Relaxed crystal structures

CrZn3P4 (C2/m), relaxed in r2SCAN+rVV10:
{"group": "C2/m", "cell": {"a": 22.761, "b": 3.504, "c": 6.234, "beta": 93.53}, "sites": [["Cr", "4i", 0.2445, 0, 0.7016], ["Zn", "2a", 0, 0, 0], ["Zn", "2d", 0, 0.5, 0.5], ["Zn", "4i", 0.1202, 0, 0.6941], ["Zn", "4i", 0.3666, 0, 0.7969], ["P", "4i", 0.0596, 0, 0.345], ["P", "4i", 0.2129, 0, 0.0618], ["P", "4i", 0.3147, 0, 0.4447], ["P", "4i", 0.4277, 0, 0.1148]]}

CrZn3P4 (I-42m), relaxed in r2SCAN+rVV10:
{"group": "I-42m", "cell": {"a": 5.372, "c": 10.656}, "sites": [["Cr", "2a", 0, 0, 0], ["Zn", "2b", 0, 0, 0.5], ["Zn", "4d", 0, 0.5, 0.25], ["P", "8i", 0.2354, 0.2354, 0.119]]}

CrZn3P4 (P-1), relaxed in r2SCAN+rVV10:
{"group": "P-1", "cell": {"a": 5.351, "b": 7.034, "c": 7.121, "alpha": 87.3, "beta": 88.29, "gamma": 88.23}, "sites": [["Cr", "2i", 0.495, 0.1193, 0.8185], ["Zn", "2i", 0.0165, 0.8821, 0.3454], ["Zn", "2i", 0.5369, 0.6086, 0.6366], ["Zn", "2i", 0.9821, 0.3744, 0.1368], ["P", "2i", 0.1553, 0.076, 0.0603], ["P", "2i", 0.3571, 0.9114, 0.5721], ["P", "2i", 0.8664, 0.5661, 0.3982], ["P", "2i", 0.64, 0.4277, 0.9116]]}

CrZn3P4 (P21/c), relaxed in r2SCAN+rVV10:
{"group": "P2_1/c", "cell": {"a": 15.294, "b": 6.023, "c": 5.997, "beta": 99.03}, "sites": [["Cr", "4e", 0.0846, -0.0017, 0.1553], ["P", "4e", 0.0589, 0.3774, 0.2674], ["P", "4e", 0.1095, 0.6168, 0.0523], ["P", "4e", 0.2434, 0.0185, 0.1618], ["P", "4e", 0.4172, 0.5074, 0.2067], ["Zn", "4e", 0.2707, 0.6508, 1.0298], ["Zn", "4e", 0.2973, 0.336, 0.3552], ["Zn", "4e", 0.4968, 0.2582, 0.5117]]}

CrZn3P4 (R-3m), relaxed in r2SCAN+rVV10:
{"group": "R-3m", "cell": {"a": 3.905, "c": 64.959}, "sites": [["Cr", "6c", 0, 0, 0.6994], ["Zn", "6c", 0, 0, 0.0659], ["Zn", "6c", 0, 0, 0.431], ["Zn", "6c", 0, 0, 0.8144], ["P", "6c", 0, 0, 0.0165], ["P", "6c", 0, 0, 0.3909], ["P", "6c", 0, 0, 0.1075], ["P", "6c", 0, 0, 0.1418]]}

CrZn3P4 (P21/c), relaxed in r2SCAN+rVV10:
{"group": "P2_1/c", "cell": {"a": 14.16, "b": 5.393, "c": 7.092, "beta": 101.91}, "sites": [["Cr", "4e", 0.0233, 0.0338, 0.2212], ["P", "4e", 0.0449, 0.6888, 0.0212], ["P", "4e", 0.1924, 0.3418, 0.8116], ["P", "4e", 0.2877, 0.6217, 0.9793], ["P", "4e", 0.4501, 0.1304, 0.0467], ["Zn", "4e", 0.1782, -0.0255, 0.0072], ["Zn", "4e", 0.3122, 0.0145, 0.8011], ["Zn", "4e", 0.429, 0.5242, 0.8505]]}

ZnP (Pbca), no spin, relaxed in r2SCAN+rVV10:
{"group": "Pbca", "cell": {"a": 5.384, "b": 6.947, "c": 7.26}, "sites": [["Zn", "8c", 0.469, 0.1187, 0.8639], ["P", "8c", 0.1315, 0.0679, 0.0949]]}

CrZn3P4 (P21/c), relaxed in r2SCAN+rVV10:
{"group": "P2_1/c", "cell": {"a": 28.016, "b": 5.365, "c": 6.928, "beta": 96.77}, "sites": [["Cr", "4e", 0.0471, 0.9867, 0.931], ["Cr", "4e", 0.06, 0.0128, 0.374], ["P", "4e", 0.0182, 0.1985, 0.6282], ["P", "4e", 0.0902, 0.8294, 0.6807], ["P", "4e", 0.1274, 0.1488, 0.8911], ["P", "4e", 0.2148, 0.6315, 0.9342], ["P", "4e", 0.2636, 0.3661, 0.8202], ["P", "4e", 0.3442, 0.8685, 0.8583], ["P", "4e", 0.3941, 0.1309, 0.0176], ["P", "4e", 0.4752, 0.6315, 0.0563], ["Zn", "4e", 0.1474, 0.5089, 0.7125], ["Zn", "4e", 0.2, 0.024, 0.7385], ["Zn", "4e", 0.2737, 0.9733, 0.0096], ["Zn", "4e", 0.3339, 0.4688, 0.0394], ["Zn", "4e", 0.4049, 0.5315, 0.8364], ["Zn", "4e", 0.4644, 0.0311, 0.8648]]}

CrZn3P4 (Pca21), relaxed in r2SCAN+rVV10:
{"group": "Pca2_1", "cell": {"a": 5.363, "b": 14.078, "c": 7.013}, "sites": [["Cr", "4a", 0.5091, -0.0253, 0.83], ["P", "4a", 0.6633, 0.087, 0.0447], ["P", "4a", 0.3573, 0.1467, 0.8537], ["P", "4a", 0.869, 0.3239, 0.8505], ["P", "4a", 0.1334, 0.4212, -0.0147], ["Zn", "4a", 1.0016, 0.1919, 0.0427], ["Zn", "4a", 0.4781, 0.2967, 0.0398], ["Zn", "4a", 0.5265, 0.4395, 0.7994]]}

CrZn3P4 (P1), relaxed in r2SCAN+rVV10:
{"group": "P1", "cell": {"a": 34.728, "b": 5.395, "c": 6.964, "alpha": 89.7, "beta": 95.77, "gamma": 89.95}, "sites": [["Cr", "1a", 0.0374, 0.987, 0.926], ["Cr", "1a", 0.0397, 0.4965, 0.4348], ["Cr", "1a", 0.9618, 0.0039, 0.0888], ["Cr", "1a", 0.9616, 0.4782, 0.5886], ["Cr", "1a", 0.0409, -0.0042, 0.3573], ["Cr", "1a", 0.0427, 0.4874, 0.855], ["Cr", "1a", 0.9508, 0.9816, 0.629], ["Cr", "1a", 0.9507, 0.5014, 0.1287], ["Cr", "1a", 0.118, 0.4992, 0.6887], ["Cr", "1a", 0.1329, 0.0028, 0.6848], ["P", "1a", 0.0144, 0.1903, 0.6285], ["P", "1a", 0.0147, 0.2993, 0.1288], ["P", "1a", 0.984, 0.7633, 0.3757], ["P", "1a", 0.9838, 0.7124, 0.8744], ["P", "1a", 0.067, 0.7984, 0.6575], ["P", "1a", 0.0628, 0.6765, 0.1555], ["P", "1a", 0.9264, 0.1703, 0.3302], ["P", "1a", 0.9262, 0.3122, 0.8305], ["P", "1a", 0.0974, 0.2099, 0.9153], ["P", "1a", 0.0977, 0.264, 0.4225], ["P", "1a", 0.897, 0.8422, 0.1163], ["P", "1a", 0.897, 0.6403, 0.6165], ["P", "1a", 0.1634, 0.6646, 0.9217], ["P", "1a", 0.1643, 0.8487, 0.4158], ["P", "1a", 0.8264, 0.3603, 0.0802], ["P", "1a", 0.8265, 0.1223, 0.5798], ["P", "1a", 0.1888, 0.3639, 0.7587], ["P", "1a", 0.1996, 0.1268, 0.2793], ["P", "1a", 0.7874, 0.6259, 0.1975], ["P", "1a", 0.7875, 0.8566, 0.6978], ["P", "1a", 0.2618, 0.8669, 0.8016], ["P", "1a", 0.2636, 0.6233, 0.3046], ["P", "1a", 0.7228, 0.1234, 0.1656], ["P", "1a", 0.7228, 0.3603, 0.666], ["P", "1a", 0.3021, 0.1265, 0.9562], ["P", "1a", 0.3039, 0.3602, 0.456], ["P", "1a", 0.6827, 0.862, 0.0109], ["P", "1a", 0.6828, 0.6232, 0.5106], ["P", "1a", 0.3675, 0.627, -0.0117], ["P", "1a", 0.3683, 0.8633, 0.4887], ["P", "1a", 0.6176, 0.362, 0.9782], ["P", "1a", 0.6177, 0.1245, 0.4779], ["P", "1a", 0.4074, 0.3645, 0.8729], ["P", "1a", 0.4082, 0.1262, 0.373], ["P", "1a", 0.5777, 0.6248, 0.0934], ["P", "1a", 0.5778, 0.8617, 0.5938], ["P", "1a", 0.4728, 0.8632, 0.9056], ["P", "1a", 0.473, 0.6255, 0.4056], ["P", "1a", 0.5126, 0.1253, 0.0609], ["P", "1a", 0.5129, 0.3622, 0.5613], ["Zn", "1a", 0.113, 0.964, 0.1886], ["Zn", "1a", 0.8801, 0.4864, 0.298], ["Zn", "1a", 0.8801, -0.0047, 0.7974], ["Zn", "1a", 0.1411, 0.4647, 0.2006], ["Zn", "1a", 0.839, 0.9706, 0.2758], ["Zn", "1a", 0.8389, 0.5112, 0.7754], ["Zn", "1a", 0.2061, 1.0055, 0.9548], ["Zn", "1a", 0.2066, 0.5066, 0.4545], ["Zn", "1a", 0.7795, 0.017, 0.0088], ["Zn", "1a", 0.7795, 0.4665, 0.5092], ["Zn", "1a", 0.2538, 0.4766, -0.0151], ["Zn", "1a", 0.256, 0.02, 0.4843], ["Zn", "1a", 0.7309, 0.5226, 0.9831], ["Zn", "1a", 0.7309, 0.9613, 0.4835], ["Zn", "1a", 0.3111, 0.5234, 0.7724], ["Zn", "1a", 0.3119, 0.961, 0.2723], ["Zn", "1a", 0.6741, 0.4616, 0.1935], ["Zn", "1a", 0.6741, 0.0235, 0.6931], ["Zn", "1a", 0.3589, 0.0268, 0.7965], ["Zn", "1a", 0.3598, 0.4638, 0.2978], ["Zn", "1a", 0.6262, 0.9624, 0.1693], ["Zn", "1a", 0.6263, 0.5237, 0.6691], ["Zn", "1a", 0.4162, 0.9649, 0.0636], ["Zn", "1a", 0.4165, 0.5262, 0.5642], ["Zn", "1a", 0.5692, 0.0244, 0.9022], ["Zn", "1a", 0.5693, 0.4626, 0.4028], ["Zn", "1a", 0.4641, 0.4639, 0.0884], ["Zn", "1a", 0.4645, 0.0251, 0.5879], ["Zn", "1a", 0.5212, 0.5246, 0.8785], ["Zn", "1a", 0.5214, 0.9626, 0.3785]]}

CrZn3P4 (Pc), relaxed in r2SCAN+rVV10:
{"group": "Pc", "cell": {"a": 7.108, "b": 7.08, "c": 5.367, "beta": 89.02}, "sites": [["Cr", "2a", 0.855, 0.0543, 0.01], ["Zn", "2a", 0.3644, 0.1161, 0.4745], ["Zn", "2a", 0.0958, 0.3809, 1.0133], ["Zn", "2a", 0.5971, 0.3865, 0.531], ["P", "2a", 0.0679, 0.1805, 0.6513], ["P", "2a", 0.5477, 0.1544, 0.8645], ["P", "2a", 0.8897, 0.2977, 0.3571], ["P", "2a", 0.4133, 0.346, 0.1366]]}

CrZn3P4 (P-1), relaxed in r2SCAN+rVV10:
{"group": "P-1", "cell": {"a": 6.82, "b": 7.794, "c": 6.359, "alpha": 58.93, "beta": 69.62, "gamma": 86.55}, "sites": [["Cr", "2i", 0.5501, 0.2549, 0.6151], ["Zn", "2i", 0.1604, 0.0407, -0.2064], ["Zn", "2i", 1.1111, 0.7146, 0.3128], ["Zn", "2i", 0.7783, 0.6798, -0.0466], ["P", "2i", 0.2304, 0.403, 0.6218], ["P", "2i", 0.4653, 0.8656, 0.9213], ["P", "2i", 0.3405, 0.6698, 0.8246], ["P", "2i", 0.1194, 0.8326, 0.6345]]}

CrZn3P4 (P21/c), relaxed in r2SCAN+rVV10:
{"group": "P2_1/c", "cell": {"a": 28.877, "b": 5.225, "c": 7.379, "beta": 94.01}, "sites": [["Cr", "4e", 0.0451, -0.0122, 0.1099], ["Cr", "4e", 0.0573, 0.0091, 0.6625], ["Zn", "4e", 0.1392, 0.002, 0.9115], ["Zn", "4e", 0.2011, 0.5009, 0.7006], ["Zn", "4e", 0.2694, 0.5047, 0.9834], ["Zn", "4e", 0.3345, 0.0057, 0.7804], ["Zn", "4e", 0.4013, 0.5026, 0.5614], ["Zn", "4e", 0.4668, 0.0032, 0.36], ["P", "4e", 0.0187, 0.2052, 0.3841], ["P", "4e", 0.0871, 0.6648, 0.8864], ["P", "4e", 0.1216, 0.1533, 0.2175], ["P", "4e", 0.2173, 0.6472, 0.406], ["P", "4e", 0.2552, 0.154, 0.7764], ["P", "4e", 0.3485, 0.6501, 0.9859], ["P", "4e", 0.3875, 0.1474, 0.357], ["P", "4e", 0.4804, 0.6483, 0.5646]]}

ZnP (P42/mnm), no spin, relaxed in r2SCAN+rVV10:
{"group": "P4_2/mnm", "cell": {"a": 5.132, "c": 5.654}, "sites": [["Zn", "4d", 0, 0.5, 0.25], ["P", "4f", 0.1503, 0.1503, 0]]}
